Relaxed structures: Ba2MgF6

The outermost plane of F on both faces of a (100) film of Ba2MgF6 was replaced by H, Cl or Br. The film has 36 atoms in its cell. They relaxed, at the in-plane lattice that an earlier step gave it.

A (100) film of Ba2MgF6, about 8 Å thick (on the ordered crystal's own axes), relaxed in PBEsol:
36
Lattice="16.3027 0 0 0 4.0167 0 0 0 19.0246" pbc="T T F"
F 3.569 0 6.204
F 12.734 0 6.204
F 0 0 6.518
F 8.151 0 6.568
F 6.234 2.008 6.599
Mg 8.151 2.008 6.633
F 10.069 2.008 6.599
Ba 2.193 2.008 6.748
Ba 14.109 2.008 6.748
Ba 5.508 0 8.117
Ba 10.794 0 8.117
F 0 2.008 8.401
F 3.948 2.008 8.486
F 8.151 2.008 8.547
F 12.355 2.008 8.486
Mg 0 0 8.57
F 1.924 0 8.562
F 14.378 0 8.562
F 0 0 10.477
F 4.203 0 10.539
F 12.1 0 10.539
F 6.227 2.008 10.463
Mg 8.151 2.008 10.455
F 10.076 2.008 10.463
F 8.151 0 10.623
Ba 2.643 2.008 10.908
Ba 13.66 2.008 10.908
Ba 5.958 0 12.277
Ba 10.345 0 12.277
Mg 0 0 12.391
F 1.918 0 12.425
F 14.385 0 12.425
F 0 2.008 12.457
F 8.151 2.008 12.506
F 4.583 2.008 12.821
F 11.72 2.008 12.821

A (100) film of Ba2MgF6, about 8 Å thick (on the ordered crystal's own axes), with H for the outermost F, relaxed in PBEsol:
36
Lattice="16.3027 0 0 0 4.0167 0 0 0 19.6152" pbc="T T F"
H 3.602 0 6.481
H 12.701 0 6.481
F 0 0 6.787
F 8.151 0 6.904
F 6.237 2.008 6.927
F 10.066 2.008 6.927
Ba 2.185 2.008 7.026
Mg 8.151 2.008 6.956
Ba 14.117 2.008 7.026
Ba 5.524 0 8.439
Ba 10.778 0 8.439
F 0 2.008 8.673
Mg 0 0 8.835
F 1.93 0 8.822
F 14.373 0 8.822
F 3.94 2.008 8.758
F 12.363 2.008 8.758
F 8.151 2.008 8.875
F 0 0 10.741
F 6.222 2.008 10.794
Mg 8.151 2.008 10.78
F 10.081 2.008 10.794
F 4.212 0 10.857
F 8.151 0 10.943
F 12.091 0 10.857
Ba 2.627 2.008 11.176
Ba 13.676 2.008 11.176
Ba 5.966 0 12.59
Ba 10.337 0 12.59
Mg 0 0 12.659
F 1.914 0 12.688
F 14.389 0 12.688
F 0 2.008 12.711
F 8.151 2.008 12.828
H 4.549 2.008 13.134
H 11.753 2.008 13.134

A (100) film of Ba2MgF6, about 8 Å thick (on the ordered crystal's own axes), with Cl for the outermost F, relaxed in PBEsol:
36
Lattice="16.3027 0 0 0 4.0167 0 0 0 19.6152" pbc="T T F"
Cl 3.876 0 5.736
Cl 12.427 0 5.736
F 0 0 6.747
Ba 2.127 2.008 6.935
Ba 14.176 2.008 6.935
F 8.151 0 7.005
Mg 8.151 2.008 7.011
F 6.252 2.008 7.051
F 10.05 2.008 7.051
Ba 5.552 0 8.497
Ba 10.751 0 8.497
F 1.936 0 8.707
F 14.367 0 8.707
F 0 2.008 8.654
F 3.906 2.008 8.716
F 12.397 2.008 8.716
Mg 0 0 8.781
F 8.151 2.008 8.946
F 0 0 10.669
Mg 8.151 2.008 10.835
F 4.245 0 10.9
F 12.057 0 10.9
F 6.215 2.008 10.908
F 10.087 2.008 10.908
F 8.151 0 10.962
Ba 2.599 2.008 11.118
Ba 13.703 2.008 11.118
Mg 0 0 12.604
F 1.899 0 12.564
F 14.404 0 12.564
F 0 2.008 12.61
Ba 6.024 0 12.68
Ba 10.278 0 12.68
F 8.151 2.008 12.868
Cl 4.276 2.008 13.88
Cl 12.027 2.008 13.88

A (100) film of Ba2MgF6, about 8 Å thick (on the ordered crystal's own axes), with Br for the outermost F, relaxed in PBEsol:
36
Lattice="16.3027 0 0 0 4.0167 0 0 0 19.6152" pbc="T T F"
Br 3.95 0 5.503
Br 12.353 0 5.503
F 0 0 6.742
Ba 2.117 2.008 6.916
Ba 14.185 2.008 6.916
F 8.151 0 7.024
Mg 8.151 2.008 7.022
F 6.255 2.008 7.081
F 10.048 2.008 7.081
Ba 5.561 0 8.518
Ba 10.742 0 8.518
F 1.939 0 8.688
F 14.364 0 8.688
F 0 2.008 8.65
F 3.902 2.008 8.703
F 12.401 2.008 8.703
Mg 0 0 8.769
F 8.151 2.008 8.961
F 0 0 10.654
Mg 8.151 2.008 10.847
F 4.25 0 10.912
F 12.053 0 10.912
F 6.212 2.008 10.927
F 10.09 2.008 10.927
F 8.151 0 10.965
Ba 2.591 2.008 11.097
Ba 13.712 2.008 11.097
F 1.897 0 12.534
F 14.406 0 12.534
Mg 0 0 12.593
F 0 2.008 12.591
Ba 6.034 0 12.699
Ba 10.269 0 12.699
F 8.151 2.008 12.873
Br 4.201 2.008 14.112
Br 12.101 2.008 14.112
